Relaxed structures from a DFT study of an O dangling bond (backed by two Hf) near the interface of amorphous HfO2 on monolayer MoS2

They can include metastable forms and reference structures, such as a clean host or a free molecule. Learned potentials proposed many of the starting structures, and made any amorphous part.

A periodic cell (H15Hf92Mo32O192S64, net moment 1 μB), relaxed in HSE06+D3(BJ):
395
Lattice="12.6898 10.9897 0 -12.6898 10.9897 0 0 0 19.6023" pbc="T T T"
S -3.379 4.14 1.54
S -0.2 4.142 1.548
S -4.991 6.903 1.525
S -1.793 6.888 1.512
S 1.385 6.896 1.542
S 7.709 6.899 1.549
S -3.387 9.676 1.543
S -0.193 9.661 1.516
S -4.991 12.406 1.544
S 7.698 12.395 1.536
S 6.112 15.14 1.546
S -1.793 17.877 1.534
S 1.378 17.885 1.546
S -0.196 20.646 1.524
S 1.375 1.406 1.562
S 2.955 4.149 1.585
S 4.527 6.917 1.587
S -9.722 9.665 1.551
S -6.575 9.666 1.566
S 2.97 9.662 1.552
S 6.119 9.657 1.572
S 9.305 9.664 1.556
S -8.162 12.406 1.568
S -1.795 12.412 1.567
S 1.373 12.398 1.561
S 4.527 12.4 1.563
S 10.897 12.402 1.562
S -6.572 15.145 1.562
S -3.376 15.142 1.564
S -0.206 15.136 1.56
S 2.949 15.137 1.579
S 4.521 17.909 1.575
Mo -1.784 8.728 3.038
Mo -0.212 0.48 3.089
Mo -1.796 3.248 3.092
Mo 1.368 3.232 3.112
Mo -6.564 5.989 3.077
Mo -3.395 5.988 3.051
Mo -0.21 5.984 3.069
Mo 2.954 5.986 3.107
Mo 6.129 5.99 3.096
Mo -8.149 8.743 3.102
Mo -4.983 8.731 3.066
Mo 1.377 8.73 3.068
Mo 4.541 8.743 3.11
Mo 7.708 8.73 3.082
Mo -9.74 11.484 3.107
Mo -6.568 11.489 3.098
Mo -3.4 11.493 3.079
Mo -0.213 11.47 3.087
Mo 2.948 11.483 3.105
Mo 6.121 11.486 3.096
Mo 9.29 11.491 3.077
Mo -8.147 14.23 3.112
Mo -4.978 14.235 3.085
Mo -1.795 14.239 3.107
Mo 1.367 14.222 3.114
Mo 4.541 14.228 3.102
Mo 7.71 14.231 3.068
Mo -3.385 16.984 3.084
Mo -0.209 16.977 3.085
Mo 2.955 16.975 3.101
Mo -1.779 19.714 3.057
Mo 1.379 19.72 3.072
S 1.349 1.391 4.634
S -3.397 4.171 4.607
S -0.219 4.174 4.627
S -4.97 6.905 4.6
S -1.815 6.903 4.574
S 1.364 6.907 4.622
S 4.548 6.905 4.641
S 7.721 6.91 4.624
S -9.742 9.643 4.633
S -6.55 9.649 4.634
S -3.376 9.622 4.562
S -0.209 9.621 4.587
S 2.942 9.644 4.634
S 9.316 9.628 4.572
S 6.137 9.654 4.641
S -8.151 12.396 4.647
S -4.982 12.407 4.626
S -1.821 12.387 4.625
S 1.348 12.378 4.632
S 4.538 12.398 4.642
S 7.707 12.411 4.618
S 10.867 12.394 4.618
S 2.965 15.146 4.648
S -6.551 15.152 4.633
S -3.393 15.158 4.63
S -0.212 15.162 4.638
S 6.139 15.153 4.617
S -1.794 17.901 4.618
S 1.376 17.896 4.625
S 4.552 17.893 4.63
S -0.201 20.614 4.596
S 2.96 4.157 4.653
H -3.64 10.119 6.672
H 9.081 10.112 6.675
H -1.418 7.444 6.938
H -3.693 3.426 7.138
H -3.678 14.402 7.149
O 11.86 10.703 7.225
O -10.217 13.046 7.228
O 2.479 13.012 7.216
O -0.651 2.593 7.342
O -0.81 10.667 7.258
O -3.55 10.794 7.349
O 9.127 10.798 7.345
O -0.637 13.567 7.342
O -0.556 7.525 7.352
H -6.413 16.423 7.443
H 6.284 16.429 7.443
O -0.258 18.557 7.379
Hf -1.973 12.19 7.545
Hf 10.688 12.218 7.536
O 1.573 4.77 7.617
O -5.978 6.302 7.553
O 6.707 6.295 7.551
O 3.616 6.616 7.642
O 1.577 15.744 7.607
O 3.619 17.616 7.634
O -8.394 9.823 7.801
O 4.29 9.798 7.821
O -7.38 14.877 7.8
O 5.307 14.878 7.795
O 1.888 9.778 7.95
O -3.756 13.805 7.907
O 8.931 13.813 7.892
O -10.797 9.821 7.959
Hf 1.017 2.865 8.341
Hf 3.574 4.728 8.284
O -1.705 5.02 8.341
Hf -9.604 11.532 8.317
Hf 3.079 11.5 8.312
O -7.531 12.093 8.257
O 5.155 12.08 8.251
Hf 1.04 13.838 8.333
Hf 3.574 15.727 8.277
O -1.727 15.987 8.319
Hf -0.047 9.296 8.398
Hf -0.06 20.357 8.394
O -5.143 8.991 8.483
O 7.546 8.986 8.484
Hf 0.044 16.781 8.536
Hf 0.078 5.831 8.563
Hf 3.232 8.226 8.625
Hf -9.457 8.254 8.588
Hf -6.114 13.59 8.66
Hf 6.566 13.586 8.655
Hf -6.727 10.23 8.838
Hf 5.963 10.223 8.839
O 1.255 18.519 8.997
O 1.27 7.525 9.056
O -5.205 11.668 9.247
O 7.483 11.667 9.242
O 1.024 1.119 9.296
Hf -5.506 7.063 9.256
Hf 7.185 7.056 9.252
O 1.042 12.097 9.293
O -3.611 6.433 9.442
O -1.999 8.845 9.401
Hf -3.6 10.064 9.401
Hf 9.092 10.062 9.392
O -2.235 11.706 9.439
O 10.456 11.71 9.43
O -3.61 17.411 9.441
O -1.991 19.837 9.382
O 2.941 3.208 9.59
Hf -3.093 4.411 9.612
O -7.418 8.106 9.553
O 5.28 8.084 9.566
O 2.944 14.199 9.579
O -5.221 15.369 9.566
Hf -3.103 15.388 9.613
O 7.472 15.367 9.563
O 0.535 4.263 9.881
O 0.532 15.24 9.871
O 3.703 5.533 10.173
O 3.702 16.517 10.168
O -9.534 11.178 10.319
O 3.156 11.162 10.317
O -0.498 6.552 10.448
O 0.426 9.713 10.351
O -0.5 17.534 10.42
O 0.432 20.708 10.359
O -6.747 13.528 10.527
O 5.941 13.525 10.521
O -1.598 3.198 10.587
O -1.599 14.182 10.585
O 3.043 8.285 10.745
O 3.007 19.259 10.696
O 8.451 8.543 10.844
O -6.909 10.574 10.773
O 5.78 10.569 10.772
Hf -2.481 7.356 10.933
O -4.249 8.546 10.851
Hf -2.483 18.339 10.92
O -4.144 13.633 11.025
O 8.544 13.629 11.024
O -6.234 6.22 11.063
O 6.477 6.218 11.075
Hf 0.866 7.951 11.171
Hf -11.526 11.517 11.188
Hf 1.163 11.51 11.187
Hf 0.847 18.936 11.161
Hf 4.605 6.978 11.288
O -3.823 10.932 11.311
O 8.87 10.929 11.303
Hf -2.39 12.554 11.323
Hf 10.299 12.556 11.318
Hf 4.585 17.984 11.264
O -2.434 5.35 11.373
Hf -5.594 12.055 11.426
Hf 7.098 12.052 11.421
O -2.43 16.336 11.372
Hf 2.955 3.986 11.464
Hf 2.955 14.972 11.455
Hf -0.496 4.676 11.631
Hf -5.85 15.148 11.563
Hf 6.836 15.146 11.555
Hf -0.495 15.659 11.623
Hf -8.653 10.224 11.863
Hf 4.034 10.197 11.855
O 1.509 5.401 11.965
O 1.505 16.389 11.953
O 1.795 2.298 12.099
O -1.054 8.264 12.121
O 1.797 13.283 12.094
O -1.056 19.246 12.11
O -0.647 0.768 12.191
O -0.646 11.756 12.194
O 4.892 4.235 12.299
O 4.888 15.204 12.296
O -7.511 8.604 12.476
O 5.21 8.599 12.483
O -10.613 10.245 12.48
O 2.068 10.236 12.479
Hf -4.417 9.306 12.761
Hf 8.273 9.302 12.756
O -4.501 4.684 13.03
O -3.408 7.406 12.988
O 1.518 7.877 13.022
O -8.13 11.647 13.034
O 4.55 11.618 13.041
O -5.818 13.421 13.045
O 6.867 13.417 13.04
O -4.496 15.675 13.038
O -3.408 18.392 12.986
O 1.512 18.871 13.005
O 3.767 6.536 13.135
O 3.758 17.52 13.107
O -5.559 10.876 13.174
O 7.136 10.875 13.169
O -2.873 12.687 13.301
O 9.815 12.685 13.297
O -0.374 3.587 13.363
O -0.371 14.576 13.359
O -2.726 9.838 13.521
O 9.964 9.835 13.515
O -0.485 17.148 13.648
O 2.792 4.024 13.686
O -0.488 6.158 13.651
O 2.787 15.014 13.681
Hf 1.792 6.07 13.98
Hf 1.788 17.061 13.967
Hf -1.628 18.94 14.046
Hf 1.327 2.6 14.138
Hf -1.626 7.951 14.05
Hf -1.496 11.351 14.133
Hf 11.192 11.351 14.129
Hf 1.327 13.587 14.134
O -6.66 5.956 14.182
O 6.034 5.964 14.197
Hf -7.676 7.733 14.317
Hf 5.029 7.749 14.327
Hf -4.136 14.02 14.283
Hf 8.549 14.016 14.276
Hf 4.649 4.481 14.448
Hf -4.626 6.296 14.392
O -5.51 8.32 14.373
O 7.192 8.323 14.385
Hf 1.611 9.448 14.375
Hf -6.772 11.899 14.444
Hf 5.913 11.888 14.437
Hf 4.648 15.46 14.435
Hf -4.621 17.288 14.399
Hf 1.611 20.441 14.368
O -0.424 9.593 14.529
O -0.423 20.583 14.517
O -10.982 11.526 14.66
O 1.705 11.523 14.66
O -9.123 9.104 14.824
O 3.565 9.1 14.832
O -2.677 6.19 15.129
O -7.887 13.502 15.14
O 4.802 13.496 15.133
O -2.672 17.182 15.13
Hf -1.109 4.79 15.169
Hf -1.104 15.781 15.168
O -0.235 1.761 15.338
O 0.948 4.56 15.316
O -0.234 12.753 15.339
O 0.952 15.552 15.313
O -2.489 3.283 15.447
O 1.358 7.536 15.366
O -2.485 14.275 15.449
O 3.458 16.845 15.448
O 1.359 18.527 15.354
O -4.86 4.546 15.506
O 3.445 5.839 15.47
O -5.149 12.791 15.537
O 7.54 12.788 15.531
O -4.856 15.537 15.514
O -6.974 10.324 15.662
O 5.718 10.312 15.656
O -2.488 11.531 15.807
O 10.202 11.529 15.804
O -2.723 8.717 15.874
O 9.978 8.716 15.873
O 2.27 2.589 16.101
O 2.271 13.577 16.096
O -7.442 7.819 16.343
O -0.687 6.53 16.431
O 5.249 7.817 16.356
O -0.682 17.518 16.43
O -4.834 6.955 16.47
O 7.862 6.957 16.479
Hf -5.621 8.916 16.566
Hf 7.07 8.915 16.575
O -11.033 9.674 16.625
O 1.656 9.674 16.634
O -7.391 15.513 16.595
O 5.296 15.51 16.585
Hf -11.398 11.708 16.704
Hf 1.292 11.707 16.705
Hf -8.79 9.513 16.832
Hf 3.898 9.509 16.84
Hf -1.449 2.088 17.026
Hf -1.448 13.077 17.028
O -0.841 4.075 17.148
Hf -2.495 7.125 17.108
Hf -8.448 13.443 17.096
Hf 4.243 13.441 17.09
O -0.837 15.065 17.148
Hf -2.488 18.114 17.111
Hf 0.841 7.723 17.238
O -4.601 10.527 17.157
O 8.093 10.526 17.157
Hf 0.846 18.714 17.23
Hf 1.234 3.981 17.284
Hf -5.477 5.082 17.32
Hf -2.412 10.191 17.346
Hf 10.281 10.19 17.344
O -9.342 11.521 17.292
O 3.348 11.52 17.29
Hf 1.237 14.969 17.28
Hf -5.472 16.073 17.328
Hf 3.812 5.984 17.442
O -0.604 11.119 17.403
O 12.087 11.118 17.402
Hf 3.813 16.976 17.428
Hf -4.929 12.548 17.505
Hf 7.762 12.548 17.498
O 1.646 5.918 17.844
O 3.07 7.912 17.794
O 1.653 16.908 17.832
O 3.072 18.903 17.784
O -1.047 8.465 17.924
O -6.875 12.567 17.916
O 5.815 12.562 17.909
O -1.039 19.452 17.923
O 0.56 2.21 18
O 3.258 3.994 18.037
O 0.563 13.199 18
O 3.261 14.985 18.028
O -7.036 9.448 18.13
O 5.652 9.464 18.133
O -4.855 14.433 18.132
O 7.83 14.433 18.126
O -3.513 5.669 18.217
O -2.932 12.267 18.182
O 9.758 12.269 18.179
O -3.505 16.659 18.222
O -3.676 8.527 18.264
O 9.024 8.53 18.267
O -7.017 6.093 18.506
O 5.676 6.088 18.517
H -6.85 10.315 18.507
H 5.833 10.339 18.497
H -3.145 4.886 18.631
H -3.137 15.878 18.639
H -6.86 6.873 19.041
H 5.833 6.858 19.067
H -3.779 8.387 19.206
H 8.93 8.398 19.212

A periodic cell (H15Hf92Mo32O192S64, charge -1), relaxed in HSE06+D3(BJ):
395
Lattice="12.6898 10.9897 0 -12.6898 10.9897 0 0 0 19.6023" pbc="T T T"
S -3.423 4.107 1.546
S -0.247 4.108 1.549
S -5.034 6.87 1.53
S -1.837 6.855 1.514
S 1.339 6.863 1.538
S 7.665 6.871 1.54
S -3.432 9.64 1.549
S -0.238 9.629 1.518
S -5.032 12.369 1.539
S 7.657 12.363 1.545
S -6.616 15.11 1.55
S -1.833 17.848 1.531
S -0.239 20.61 1.534
S 1.329 1.369 1.563
S 2.908 4.113 1.577
S 4.482 6.884 1.576
S -9.77 9.628 1.559
S -6.62 9.626 1.568
S 2.926 9.633 1.551
S 6.075 9.628 1.573
S 9.263 9.634 1.564
S -8.206 12.367 1.563
S -1.835 12.377 1.568
S 1.33 12.368 1.565
S 4.485 12.371 1.569
S 10.852 12.368 1.571
S -3.417 15.106 1.555
S -0.246 15.105 1.564
S 2.905 15.107 1.591
S 6.068 15.106 1.553
S 1.334 17.857 1.558
S 4.474 17.875 1.582
Mo -1.826 8.694 3.041
Mo -0.255 0.446 3.095
Mo -1.839 3.215 3.098
Mo 1.324 3.198 3.109
Mo -6.608 5.957 3.082
Mo -3.438 5.956 3.056
Mo -0.253 5.951 3.068
Mo 2.911 5.952 3.099
Mo 6.084 5.956 3.084
Mo -8.193 8.71 3.108
Mo -5.027 8.698 3.071
Mo 1.334 8.697 3.066
Mo 4.497 8.708 3.105
Mo 7.663 8.697 3.082
Mo -0.255 11.437 3.09
Mo -9.783 11.451 3.109
Mo -6.611 11.454 3.095
Mo -3.443 11.46 3.079
Mo 2.904 11.451 3.109
Mo 6.077 11.454 3.102
Mo 9.247 11.458 3.088
Mo -8.19 14.195 3.102
Mo -5.021 14.201 3.075
Mo -1.838 14.206 3.106
Mo 1.324 14.189 3.123
Mo 4.497 14.197 3.112
Mo 7.667 14.199 3.076
Mo -0.256 16.945 3.089
Mo 2.91 16.944 3.112
Mo -3.429 16.95 3.072
Mo -1.824 19.679 3.064
Mo 1.333 19.689 3.087
S 1.308 1.36 4.636
S -3.439 4.14 4.613
S -0.258 4.143 4.628
S 2.92 4.122 4.645
S -5.012 6.873 4.605
S -1.856 6.87 4.578
S 1.325 6.872 4.618
S 4.505 6.868 4.632
S 7.676 6.872 4.615
S -9.784 9.615 4.642
S -6.593 9.619 4.637
S -3.419 9.591 4.565
S -0.249 9.587 4.588
S 2.9 9.607 4.633
S 6.09 9.616 4.642
S 9.268 9.591 4.579
S 1.305 12.343 4.639
S -8.191 12.366 4.642
S -5.026 12.376 4.621
S -1.864 12.356 4.623
S 4.493 12.364 4.648
S 7.662 12.378 4.628
S 10.83 12.362 4.628
S -6.595 15.119 4.621
S -3.44 15.128 4.622
S -0.261 15.13 4.643
S 6.097 15.122 4.623
S -1.851 17.861 4.615
S 1.326 17.864 4.637
S 4.511 17.862 4.636
S -0.251 20.583 4.608
S 2.92 15.116 4.66
H -3.648 10.088 6.684
H 9.102 10.121 6.67
H -1.433 7.408 6.963
H -3.664 3.426 7.141
H -3.678 14.379 7.121
O -0.834 10.637 7.245
O -10.211 12.954 7.208
O 2.39 13.057 7.209
O -0.605 2.594 7.347
O -0.556 7.499 7.344
O 11.93 10.698 7.267
O -3.567 10.777 7.347
O 9.166 10.811 7.335
O -0.641 13.528 7.32
O -0.451 18.594 7.322
H 6.296 16.438 7.419
O -5.949 6.303 7.528
Hf -1.987 12.171 7.534
Hf 10.756 12.195 7.544
H -6.397 16.419 7.46
O 1.609 4.752 7.608
O 6.69 6.307 7.562
O 3.618 6.653 7.642
O 3.634 17.603 7.564
O 1.514 15.787 7.693
O -8.373 9.747 7.84
O 4.273 9.842 7.814
O -7.379 14.874 7.787
O 5.328 14.9 7.753
O 1.875 9.807 7.948
O -3.748 13.786 7.883
O 8.953 13.83 7.907
O -10.768 9.707 7.969
O -7.531 12.055 8.242
O 5.136 12.119 8.246
Hf 3.576 15.726 8.218
Hf 1.079 2.831 8.337
Hf 3.596 4.762 8.285
O -1.688 5.011 8.337
Hf -9.62 11.43 8.302
Hf 3.052 11.563 8.313
Hf -0.052 9.278 8.386
Hf 0.979 13.884 8.37
O -1.612 15.895 8.382
Hf 0.012 17.028 8.366
Hf -0.041 20.241 8.363
O -5.137 8.981 8.492
O 7.531 9.022 8.458
Hf 0.097 5.805 8.557
Hf 3.226 8.266 8.62
Hf -9.402 8.154 8.68
Hf -6.128 13.57 8.651
Hf 6.565 13.613 8.654
Hf -6.717 10.216 8.846
Hf 5.947 10.261 8.831
O 1.273 7.525 9.04
O 1.385 18.427 9.148
Hf 7.197 7.097 9.243
O -5.199 11.667 9.249
O 7.471 11.697 9.224
O 1.073 1.092 9.302
Hf -5.505 7.049 9.251
O 1.045 12.116 9.298
O -3.592 6.427 9.432
O -1.992 8.838 9.392
Hf -3.592 10.057 9.408
Hf 9.088 10.08 9.378
O -2.231 11.707 9.434
O 10.455 11.715 9.434
O -3.599 17.404 9.384
O -2.013 19.857 9.409
O 3.036 14.146 9.49
O -5.215 15.334 9.549
O 2.966 3.22 9.567
Hf -3.09 4.405 9.599
O -7.407 8.006 9.59
O 5.279 8.114 9.56
Hf -3.085 15.385 9.597
O 7.468 15.387 9.552
O 0.559 4.248 9.877
O 3.63 16.551 10.092
O 3.702 5.54 10.175
O 0.795 15.017 10.216
O 0.422 9.701 10.338
O -9.515 11.096 10.304
O 3.15 11.145 10.304
O -0.541 17.515 10.329
O -0.487 6.537 10.438
O 0.471 20.631 10.37
O -6.75 13.513 10.521
O 5.938 13.554 10.523
O -1.587 3.193 10.577
O -1.582 14.201 10.573
O 3.042 8.284 10.739
O 8.42 8.538 10.821
O -6.884 10.543 10.779
O 5.781 10.594 10.769
O 3.099 19.223 10.848
Hf -2.476 7.343 10.928
O -4.223 8.546 10.851
Hf -2.49 18.351 10.887
O 6.482 6.215 11.041
O -4.138 13.634 11.035
O 8.554 13.637 11.013
O -6.149 6.237 11.084
Hf 0.869 7.943 11.163
Hf -11.522 11.441 11.185
Hf 1.156 11.491 11.18
Hf 0.902 18.83 11.174
Hf 4.612 6.984 11.271
O -3.809 10.936 11.31
O 8.855 10.933 11.289
Hf -2.384 12.569 11.313
Hf 10.304 12.557 11.311
Hf 2.646 14.994 11.276
Hf 2.95 3.969 11.45
O -2.427 5.339 11.374
Hf -5.593 12.043 11.426
Hf 7.097 12.08 11.412
O -2.466 16.344 11.363
Hf 4.616 17.811 11.373
Hf -5.843 15.139 11.54
Hf 6.825 15.177 11.549
Hf -0.488 4.664 11.617
Hf -0.527 15.704 11.638
Hf -8.645 10.109 11.83
Hf 4.033 10.196 11.844
O 1.443 16.628 11.939
O 1.514 5.392 11.961
O 1.803 2.277 12.087
O -1.046 8.255 12.113
O 1.833 13.211 12.119
O -1.055 19.177 12.098
O -0.646 0.755 12.185
O -0.651 11.75 12.18
O 4.886 15.478 12.22
O -7.796 15.219 12.285
O -7.412 8.545 12.464
O 5.222 8.602 12.471
O 2.066 10.216 12.468
O -10.573 10.27 12.522
Hf 8.254 9.316 12.736
Hf -4.408 9.302 12.759
O -4.513 4.701 13.04
O -3.4 7.4 12.989
O 1.519 7.869 13.016
O -8.103 11.549 13.027
O 4.534 11.608 13.044
O -5.826 13.417 13.038
O 6.837 13.451 13.025
O -4.508 15.676 13.033
O -3.432 18.407 12.977
O 3.773 6.539 13.118
O 1.483 18.922 13.067
O -5.519 10.885 13.184
O 7.137 10.906 13.167
O -2.858 12.699 13.297
O 9.806 12.694 13.289
O -0.344 14.598 13.328
O 3.758 17.589 13.266
O -0.368 3.584 13.356
O -2.713 9.834 13.514
O 9.958 9.843 13.485
O 2.726 15.083 13.556
O 2.798 4.018 13.678
O -0.481 6.158 13.652
O -0.506 17.159 13.691
Hf 1.798 6.067 13.971
Hf -1.619 7.951 14.044
Hf 1.759 17.099 13.999
Hf -1.643 18.954 14.023
Hf 1.332 2.592 14.123
Hf -1.486 11.352 14.12
Hf 11.185 11.358 14.122
Hf 1.344 13.599 14.118
O -6.664 6.014 14.244
O 6.036 5.965 14.19
Hf 5.029 7.748 14.314
Hf -7.608 7.836 14.347
Hf -4.14 14.017 14.27
Hf 8.544 14.032 14.267
Hf 4.656 4.473 14.427
Hf -4.619 6.303 14.407
O -5.454 8.343 14.415
O 7.186 8.336 14.376
Hf 1.617 9.446 14.365
Hf -6.782 11.872 14.427
Hf 5.894 11.921 14.422
Hf 4.59 15.542 14.358
Hf -4.622 17.294 14.388
Hf 1.607 20.458 14.396
O -0.415 9.593 14.521
O -0.438 20.595 14.517
O -10.981 11.537 14.681
O 1.715 11.522 14.65
O 3.572 9.104 14.817
O -9.134 9.103 14.864
O -2.666 6.198 15.136
O -7.886 13.493 15.123
O 4.786 13.566 15.062
O -2.676 17.206 15.134
Hf -1.102 4.793 15.161
Hf -1.117 15.794 15.198
O -0.237 1.769 15.331
O 0.955 4.562 15.309
O -0.227 12.759 15.315
O 0.929 15.55 15.312
O -2.489 3.292 15.434
O 1.37 7.536 15.361
O -2.485 14.28 15.444
O 1.34 18.538 15.406
O -4.842 4.556 15.517
O 3.458 5.84 15.454
O -5.146 12.791 15.527
O 7.531 12.808 15.517
O -4.846 15.541 15.508
O 3.36 16.725 15.525
O -6.961 10.268 15.627
O 5.718 10.339 15.65
O -2.479 11.53 15.797
O 10.194 11.541 15.797
O -2.699 8.719 15.877
O 9.957 8.737 15.871
O 2.277 2.596 16.099
O 2.288 13.599 16.068
O 5.257 7.831 16.341
O -0.674 6.531 16.436
O -7.444 7.813 16.393
O -4.822 6.96 16.495
O 7.856 6.965 16.471
O -0.697 17.495 16.496
Hf -5.609 8.918 16.605
Hf 7.075 8.932 16.554
O 1.668 9.678 16.626
O -7.385 15.506 16.583
O 5.303 15.511 16.608
O -11.041 9.685 16.667
Hf -11.396 11.719 16.717
Hf 1.317 11.715 16.685
Hf 3.909 9.527 16.822
Hf -8.802 9.501 16.866
Hf -1.452 2.098 17.015
Hf -1.431 13.072 17.014
Hf 4.26 13.499 17.041
O -0.837 4.081 17.141
Hf -2.482 7.124 17.113
Hf -8.441 13.446 17.082
Hf -2.506 18.135 17.111
Hf 0.854 7.729 17.232
O -4.588 10.536 17.16
O 8.086 10.545 17.158
O -0.837 15.051 17.162
Hf 1.242 3.987 17.276
Hf -5.48 5.086 17.326
Hf -2.395 10.192 17.335
Hf 10.272 10.207 17.34
O -9.336 11.528 17.296
O 3.366 11.538 17.251
Hf 1.244 14.98 17.272
Hf -5.474 16.077 17.316
Hf 0.833 18.711 17.273
Hf 3.816 5.991 17.427
O -0.588 11.12 17.39
O 12.079 11.138 17.402
Hf -4.915 12.559 17.489
Hf 7.756 12.566 17.481
Hf 3.809 16.962 17.454
O 1.659 5.923 17.838
O 3.081 7.919 17.781
O 3.061 18.899 17.818
O -1.034 8.467 17.93
O -6.866 12.55 17.892
O 5.81 12.589 17.874
O 1.64 16.903 17.88
O -1.06 19.479 17.926
O 0.565 2.224 18.004
O 3.269 3.999 18.029
O 0.588 13.199 17.98
O 3.258 14.976 18.049
O -7.04 9.52 18.137
O 5.658 9.469 18.123
O -4.867 14.439 18.134
O 7.836 14.441 18.137
O -3.496 5.671 18.227
O -2.919 12.279 18.172
O 9.754 12.286 18.171
O -3.51 16.664 18.214
O -3.668 8.535 18.263
O 9.001 8.543 18.264
H -6.872 10.422 18.441
O -7.01 6.08 18.535
O 5.677 6.101 18.505
H 5.843 10.343 18.486
H -3.129 4.877 18.622
H -3.132 15.879 18.617
H 5.837 6.895 19.019
H -6.851 6.847 19.087
H -3.759 8.418 19.209
H 8.9 8.43 19.21
